Relaxed surfaces of Ge2Ga13Al14As27 (R3)

Miller indices refer to the conventional cell with roughly a = 10.5 Å, c = 39.0 Å. A slab's termination, or an adsorbate's site, needn't be the most stable one. Unless it was free, the lattice is the bulk crystal's, which may come from another functional.

A (10-14) slab (28 Al, 54 As, 26 Ga and 4 Ge atoms), relaxed in r2SCAN with the first 40 atoms held:
112
Lattice="10.6223 0 0 0 17.9546 0 0 0 27.3807" pbc="T T F"
Al 9.855 0.917 11.525
Ga 4.531 5.373 11.537
Ga 4.584 14.385 11.515
Al 9.876 9.821 11.55
As 1.509 0.013 11.761
As 6.808 4.507 11.781
As 1.535 8.986 11.794
As 6.848 13.447 11.765
Al 3.007 1.809 12.492
Ga 8.4 6.258 12.512
Al 3.04 10.771 12.512
Ga 8.345 15.268 12.453
As 5.311 0.9 12.734
Ge 0 5.377 12.745
As 5.311 9.877 12.735
As 0 14.359 12.74
Ga 1.485 7.131 13.445
Ga 1.495 16.195 13.443
Al 6.848 2.717 13.462
Al 6.835 11.655 13.458
As 9.104 1.798 13.693
As 3.796 6.298 13.688
As 9.114 10.772 13.682
As 3.789 15.254 13.708
Al 0 3.608 14.4
Ga 5.311 8.074 14.421
Al 0 12.557 14.427
Ge 5.311 17.058 14.415
As 7.583 7.193 14.645
As 2.277 2.696 14.653
As 2.281 11.686 14.66
As 7.587 16.146 14.661
Ga 9.09 0.042 15.375
Al 3.794 4.499 15.353
Ga 9.123 8.96 15.372
Al 3.811 13.447 15.427
As 6.072 3.612 15.608
As 0.783 8.094 15.616
As 6.078 12.547 15.602
As 0.731 17.049 15.615
As 8.958 8.662 7.138
As 8.235 0.355 7.298
As 2.103 0.729 7.598
As 7.829 5.286 7.681
As 7.759 14.183 7.65
As 2.2 9.755 7.77
Al 9.871 6.554 8.002
Ga 10.354 1.338 8.132
Ge 10.49 10.071 8.247
Al 5.976 15.327 8.47
As 1.435 5.946 8.605
As 0.673 15.233 8.58
Al 9.001 16.201 8.629
Al 7.245 7.394 8.708
As 5.986 10.652 8.672
As 6.381 1.687 8.799
Ga 3.746 2.087 8.814
Ga 3.678 11.198 9.068
Ga 7.392 12.478 9.517
Al 1.998 17.056 9.472
Ga 7.656 3.759 9.583
Al 2.388 7.983 9.569
As 4.767 7.182 9.76
As 9.761 11.694 9.887
As 4.423 16.306 9.924
As 9.886 2.8 9.964
Ga 0.665 13.644 10.435
Al 6.139 0.047 10.609
Ga 0.849 4.627 10.559
Al 6.013 9.091 10.618
As 3.119 3.508 10.751
As 8.268 8.085 10.878
As 2.934 12.665 10.853
As 8.347 17.039 10.851
Al 7.622 5.434 16.32
Ga 2.209 0.931 16.359
Ga 2.184 9.932 16.362
Al 7.507 14.374 16.371
As 4.475 8.951 16.514
As 9.812 13.536 16.531
As 9.906 4.539 16.565
As 4.509 17.867 16.612
Ga 6.018 1.747 17.285
Ga 5.942 10.72 17.265
Al 0.828 6.317 17.375
Al 0.71 15.282 17.38
As 8.279 9.839 17.499
As 3.038 14.429 17.539
As 8.318 0.86 17.552
As 3.171 5.482 17.607
Ga 9.518 11.805 18.251
Ga 9.616 2.883 18.382
Al 4.715 7.365 18.37
Al 4.534 16.163 18.49
As 1.379 1.917 18.586
As 6.982 6.274 18.597
As 1.254 10.982 18.557
As 6.796 15.043 18.65
Al 8.608 16.704 18.748
Ga 3.377 3.363 18.806
Al 8.83 7.846 18.76
Ga 3.184 12.41 18.831
Ga 7.397 3.888 19.324
Ga 7.334 12.604 19.491
As 5.432 2.376 19.622
Al 1.909 8.912 19.596
Ge 5.132 11.207 19.589
As 0.064 15.963 19.647
Al 1.811 17.669 19.622
As 0.287 7.083 19.687
As 4.245 8.875 20.339
As 3.96 17.343 20.445

A (12-32) slab (42 Al, 81 As, 39 Ga and 6 Ge atoms), relaxed in r2SCAN with the first 56 atoms held:
168
Lattice="17.9546 0 0 0.8987 20.8421 0 0 0 22.9854" pbc="T T F"
Ga 12.555 2.117 10.394
Ge 6.282 5.145 10.429
Ga 15.267 5.138 10.427
Ga 17.967 8.126 10.408
Ga 2.71 11.097 10.447
Ga 11.628 11.103 10.414
Ga 14.356 14.119 10.438
Ga 8.071 17.03 10.426
Ga 17.053 17.097 10.423
Ga 1.76 20.049 10.41
Ga 10.824 20.05 10.4
Ga 3.556 2.175 10.456
Ga 8.955 8.134 10.465
Ga 5.413 14.047 10.477
As 16.154 9.757 10.845
As 3.591 15.699 10.831
As 8.07 0.791 10.869
As 17.043 0.83 10.853
As 1.774 3.797 10.86
As 10.793 3.801 10.867
As 4.486 6.77 10.857
As 13.464 6.769 10.857
As 7.178 9.747 10.857
As 0.898 12.733 10.869
As 9.872 12.726 10.857
As 12.557 15.716 10.868
As 6.268 18.673 10.86
As 15.258 18.68 10.858
Al 9.01 2.681 12.103
Al 11.685 5.682 12.147
Al 14.373 8.658 12.128
Al 17.068 11.629 12.138
Al 8.062 11.655 12.145
Al 1.85 14.601 12.149
Al 10.753 14.631 12.135
Al 4.508 17.541 12.144
Al 13.456 17.617 12.146
Al 7.184 20.556 12.141
Al 16.145 20.583 12.115
Al 17.934 2.717 12.152
Al 2.669 5.674 12.158
Al 5.395 8.688 12.156
As 0.879 7.31 12.548
As 12.576 10.294 12.542
As 4.473 1.329 12.571
As 13.475 1.38 12.572
As 7.195 4.327 12.567
As 16.147 4.343 12.567
As 9.893 7.315 12.59
As 3.576 10.28 12.591
Ge 6.293 13.256 12.566
As 15.265 13.26 12.568
As 17.963 16.23 12.571
As 8.968 16.254 12.574
As 2.701 19.209 12.561
As 11.656 19.226 12.572
Ge 12.882 13.341 6.876
As 16 20.68 7.126
As 17.826 2.828 7.162
As 8.762 2.865 7.211
As 2.544 5.841 7.2
As 11.465 5.844 7.198
As 5.234 8.767 7.174
As 14.179 8.833 7.216
As 8.012 11.778 7.226
As 16.906 11.805 7.234
As 10.768 14.692 7.222
As 1.59 14.765 7.18
As 13.326 17.616 7.165
As 4.38 17.716 7.18
As 7.029 20.741 7.22
Ga 7.398 7.894 7.485
Ga 14.249 15.416 7.48
Ga 2.018 1.94 7.582
Ga 3.653 3.813 7.584
Ga 16.334 7.953 7.585
Ga 9.104 9.724 7.557
Ga 18.033 9.773 7.631
Ga 6.545 16.802 7.586
Ga 8.168 18.692 7.621
Ga 10.411 1.36 7.773
Ga 3.166 13.251 7.781
Ga 17.608 19.23 7.757
Ga 13.093 4.415 7.859
Al 6.376 10.488 8.546
Al 16.33 1.529 8.551
Al 0.886 4.621 8.594
Al 3.682 7.509 8.578
Al 12.657 7.587 8.645
Al 15.189 10.646 8.64
Al 9.17 13.5 8.593
Al 2.886 16.417 8.563
Al 11.656 16.456 8.599
Al 14.409 19.243 8.558
Al 5.397 19.484 8.602
Al 7.212 1.532 8.659
Al 9.873 4.539 8.682
Al 17.908 13.485 8.682
As 8.073 6.199 9.13
As 17.037 6.204 9.136
As 13.417 12.264 9.15
As 7.222 15.069 9.115
As 16.18 15.199 9.121
Ge 11.842 0.139 9.151
As 2.696 0.237 9.179
As 14.488 3.142 9.211
As 5.418 3.228 9.171
As 10.81 9.149 9.177
As 1.888 9.181 9.15
As 4.577 12.095 9.209
As 1.026 18.027 9.202
As 9.91 18.136 9.202
Ga 2.637 0.241 13.943
Ga 11.832 0.165 13.881
Ga 5.492 3.187 13.891
Ga 14.375 3.182 13.922
Ga 8.097 6.209 13.923
Ga 1.899 9.023 13.919
Ga 4.637 12.186 13.921
Ga 13.532 12.175 13.917
Ga 7.314 14.95 13.876
Ge 1.022 18.089 13.863
Ga 17.224 6.174 14.041
Ga 10.987 9.066 14.019
Ga 16.141 15.04 13.972
Ga 9.966 18.037 14.031
As 10.003 1.804 14.227
As 9.131 10.691 14.195
As 18.069 10.718 14.243
As 17.141 19.666 14.245
As 3.659 4.771 14.253
As 15.253 7.849 14.328
As 5.53 16.676 14.257
As 0.857 1.992 14.387
As 12.577 4.894 14.361
As 6.239 7.907 14.386
As 2.62 13.825 14.416
As 11.63 13.823 14.366
As 14.343 16.762 14.36
As 8.023 19.807 14.384
Al 16.693 1.038 15.119
Al 7.844 1.195 15.093
Al 10.403 4.032 15.074
Al 4.085 6.976 15.146
Al 6.991 10.149 15.116
Al 15.892 10.09 15.08
Al 9.495 12.877 15.115
Al 18.391 12.921 15.133
Al 3.378 16.044 15.088
Al 5.858 18.904 15.088
Al 14.975 18.964 15.13
Al 1.472 4.288 15.249
Al 13.067 7.172 15.228
Al 12.108 16.088 15.217
As 13.003 0.037 16.098
As 14.716 1.948 16.103
As 6.701 3.061 16.077
As 8.418 4.969 16.071
As 2.195 7.995 16.149
As 14.745 11.945 16.117
As 7.548 13.858 16.138
As 2.185 17.943 16.069
As 3.865 19.84 16.106
As 5.817 11.968 16.151
As 16.441 13.852 16.174
As 10.746 17.65 16.242
As 11.42 8.396 16.267
Ge 0.338 6.16 16.365

A (02-21) slab (42 Al, 81 As, 39 Ga and 6 Ge atoms), relaxed in r2SCAN with the first 64 atoms held:
168
Lattice="10.6223 0 0 -5.3112 26.4024 0 0 0 27.5033" pbc="T T F"
As 4.552 1.837 11.195
Ga 6.796 5.929 11.189
As 3.032 18.328 11.333
Al 5.311 22.42 11.396
As 6.846 8.387 11.538
Ga -1.532 12.543 11.593
Al 2.285 2.618 11.732
As 5.311 24.872 11.683
As -1.518 14.962 11.846
Ga 0.738 19.043 11.934
As 2.272 5.053 12.012
Al 4.565 9.113 12.018
As 0.766 21.517 12.148
Ga 3.033 25.679 12.191
As 4.558 11.587 12.337
Al 6.848 15.731 12.399
As 8.353 1.701 12.496
Ga 0 5.792 12.539
As 6.808 18.171 12.679
Al -1.5 22.232 12.722
As 0 8.245 12.826
Ga 2.259 12.397 12.843
Al 6.078 2.459 13.005
As -1.522 24.711 12.991
As 2.277 14.809 13.153
Ga 4.531 18.916 13.183
As 6.094 4.894 13.326
Al 8.351 8.992 13.365
As 4.538 21.376 13.477
Ga -3.816 25.521 13.538
As -2.268 11.439 13.668
Al 0 15.591 13.685
As 1.509 1.548 13.804
Ga 3.812 5.64 13.83
Ge 0 17.997 13.966
Al 2.247 22.082 14.006
As 3.803 8.1 14.122
Ga 6.094 12.244 14.188
Al 9.855 2.312 14.343
As 2.275 24.56 14.287
As 6.072 14.671 14.468
Ga -2.223 18.744 14.488
As -0.756 4.748 14.619
Al 1.524 8.842 14.651
As -2.301 21.208 14.788
Ge 0 25.337 14.825
As 1.537 11.292 14.925
Al 3.794 15.439 14.981
As 5.311 1.378 15.11
Ga 7.591 5.483 15.172
As 3.796 17.872 15.279
Al 6.058 21.966 15.311
As 7.592 7.944 15.451
Ga -0.727 12.089 15.48
Al 3.007 2.15 15.648
As -4.58 24.415 15.593
As -0.759 14.504 15.764
Ga 1.485 18.596 15.757
As 3.032 4.593 15.902
Al 5.311 8.685 15.965
As 1.535 21.054 16.107
Ga 3.779 25.21 16.161
As 5.311 11.137 16.252
Al -3.027 15.285 16.3
As -3.793 21.925 6.808
As 3.818 2.464 7.029
As -0.037 11.92 7.094
As 2.416 18.982 7.225
As 6.174 9.105 7.38
As 4.725 25.427 7.544
As -2.155 15.536 7.696
Ga 3.353 0.371 7.821
As 1.575 5.675 7.868
Al 5.083 23.032 7.904
Ga -1.77 13.184 8.048
As 0.053 22.315 8.017
Ga 5.779 6.939 8.082
As 3.887 12.236 8.24
Ga 0.476 20.026 8.236
As 7.705 2.207 8.298
Al 1.869 3.334 8.266
As 6.18 18.734 8.483
Al 4.197 9.865 8.573
Al 1.439 17.393 8.615
Al -2.328 22.485 8.604
Ga 2.758 26.272 8.646
As -0.676 8.848 8.668
Ga 1.489 12.596 8.81
Al 6.521 16.367 8.843
Al 5.431 2.719 9.021
Ga -0.378 6.483 9.037
Ga 3.922 19.376 9.237
As 1.482 15.142 9.28
As -2.323 24.994 9.25
Al 7.673 9.414 9.422
Ge 5.24 5.14 9.469
As 3.77 21.834 9.578
Ga -4.629 25.925 9.576
As 7.56 11.898 9.728
Al -0.825 15.939 9.725
As 0.729 1.987 9.917
Ga 3.002 6.092 9.864
As -0.665 18.491 9.907
Al 1.452 22.58 10.03
As 2.976 8.558 10.21
Ge 5.263 12.657 10.225
Al 9.007 2.719 10.32
As 1.533 25.028 10.352
As 5.279 15.11 10.546
Ga -3.162 19.216 10.514
As 9.084 5.153 10.712
Al 0.648 9.336 10.682
As -3.01 21.676 10.861
As 0.745 11.771 11.033
Ga -0.703 25.819 10.966
Al 2.97 15.88 11.089
As 9.098 1.23 16.42
Ga 0.744 5.329 16.503
As -3.006 17.731 16.589
Al -0.758 21.791 16.554
As 0.691 7.828 16.77
Ga 3.068 11.893 16.81
As -0.745 24.258 16.861
Al 6.811 1.76 17.141
As 3.002 14.364 17.083
Ga 5.34 18.408 17.161
As 6.819 4.315 17.256
Al -1.599 8.647 17.381
As 5.329 20.881 17.388
Ga -3.041 25.023 17.444
As -1.531 11.096 17.646
As 2.197 1.083 17.706
Al 0.705 15.091 17.683
Ga 4.544 5.017 17.769
As 0.717 17.568 17.889
As 4.517 7.467 18.003
Al 3.087 21.69 17.959
Al 2.487 8.73 18.105
Ga 6.695 11.766 18.154
As 3.095 24.124 18.211
Al -0.142 1.709 18.428
As 6.791 14.228 18.428
Ge -0.23 4.228 18.506
Al 4.661 15.418 18.51
Ga -1.567 18.278 18.555
As -1.474 20.829 18.744
Ga 8.341 5.51 18.758
Al -3.614 21.95 18.752
Ga 0.733 24.647 18.864
Al 4.066 1.743 19.095
As 2.786 10.893 19.093
As 6.206 0.71 19.33
Al 6.107 8.678 19.335
Ga 2.419 18.59 19.255
As 4.677 17.627 19.437
Ga 1.82 4.33 19.646
As 8.341 7.755 19.615
Al 0.407 22.145 19.642
Ga 4.859 25.134 19.601
Ge -0.098 11.663 19.721
Al -1.99 15.241 19.719
As -3.545 24.133 19.697
As 0.146 14.112 19.866
As 4.1 4.031 20.027
As 5.228 10.84 20.015
As 2.406 20.842 20.164
As 9.828 0.836 20.55
As -2.458 17.383 20.588

A (11-20) slab (28 Al, 54 As, 26 Ga and 4 Ge atoms), relaxed in r2SCAN with the first 40 atoms held:
112
Lattice="14.4752 0 0 6.6802 16.6656 0 0 0 24.5958" pbc="T T F"
Al 2.231 3.001 10.808
As 4.458 4.037 10.768
Ga 11.161 7.171 10.766
As 13.382 8.191 10.78
Al 5.561 11.296 10.795
As 7.799 12.33 10.808
Ga 14.467 15.424 10.756
As 16.689 16.532 10.806
As 17.274 7.596 11.543
Ga 9.505 10.703 11.53
As 11.696 11.758 11.548
Al 18.328 14.863 11.518
As 20.59 15.911 11.546
Ga 6.106 2.398 11.551
As 8.354 3.439 11.552
Al 15.051 6.562 11.556
Al 10.007 1.791 12.311
As 12.233 2.85 12.315
As 6.674 6.997 12.281
Al 13.372 10.13 12.278
As 15.61 11.142 12.303
Ga 7.838 14.276 12.304
As 10.043 15.33 12.313
Ga 4.431 5.934 12.36
Ga 13.936 1.23 13.05
As 1.675 2.233 13.064
Al 8.298 5.359 13.082
As 10.566 6.396 13.06
Ga 17.257 9.506 13.083
As 5.024 10.559 13.074
Al 11.717 13.691 13.065
As 13.932 14.742 13.067
Al 3.36 0.61 13.815
As 5.584 1.641 13.826
As 14.48 5.806 13.823
Al 6.649 8.883 13.836
As 8.896 9.967 13.829
Ga 15.584 13.083 13.802
As 17.826 14.138 13.809
Ga 12.278 4.774 13.855
As 14.112 7.136 6.764
As 17.443 15.533 6.772
As 4.484 2.563 7.335
As 8.854 2.294 7.535
As 3.49 6.513 7.543
As 12.386 10.698 7.461
As 6.758 14.98 7.605
Ga 15.681 14.396 7.74
Ga 12.436 6.003 7.819
Ga 6.578 1.729 8.123
Al 15.773 5.916 8.125
As 7.182 5.849 8.239
Al 18.993 14.322 8.189
As 12.813 1.73 8.294
As 16.238 10.015 8.262
As 10.592 14.265 8.275
Ga 4.969 4.758 8.444
Al 10.522 0.73 8.514
Al 14.028 9.04 8.489
Ga 10.661 9.65 8.474
Ga 8.373 13.71 8.865
As 2.424 1.267 9.061
Al 8.616 4.136 9.129
As 5.595 9.529 9.109
Ge 14.557 0.219 9.199
Ga 3.403 8.407 9.167
Al 12.061 12.545 9.182
As 11.005 5.091 9.419
Ge 14.359 13.402 9.391
Al 6.908 7.64 9.849
Ga 16.113 11.76 9.912
Al 10.532 16.097 9.947
Ga 12.819 3.437 9.993
As 6.112 0.397 10.115
As 15.003 4.617 10.057
As 9.304 8.674 10.1
As 18.345 12.912 10.052
Ge 3.906 5.015 14.545
As 9.38 1.079 14.646
As 12.788 9.498 14.639
As 7.315 13.43 14.634
Al 16.115 4.141 14.663
Ge 10.492 8.334 14.723
Al 5.016 12.475 14.664
Ga 13.767 16.563 14.77
Al 14.59 7.95 14.869
Al 17.913 16.267 14.873
As 11.183 12.959 15.417
As 13.409 0.473 15.452
Ga 5.379 3.383 15.543
As 7.763 4.557 15.503
As 16.707 8.832 15.513
Ga 8.995 11.755 15.486
Al 13.232 11.672 15.626
Ga 7.479 15.607 15.628
Al 9.807 3.229 15.666
Ga 3.841 7.056 15.67
As 5.949 8.112 16.138
As 9.593 16.582 16.233
As 11.856 4.306 16.288
As 15.228 12.77 16.316
Ga 13.674 2.703 16.435
Al 7.954 6.824 16.376
Ga 16.945 11.095 16.39
Al 11.598 15.163 16.404
Al 3.345 2.33 16.76
Al 6.31 10.318 16.987
As 15.758 3.659 17.07
As 19.074 12.013 17.065
As 13.573 16.089 17.108
As 9.729 8.279 17.161
As 8.649 10.505 17.617
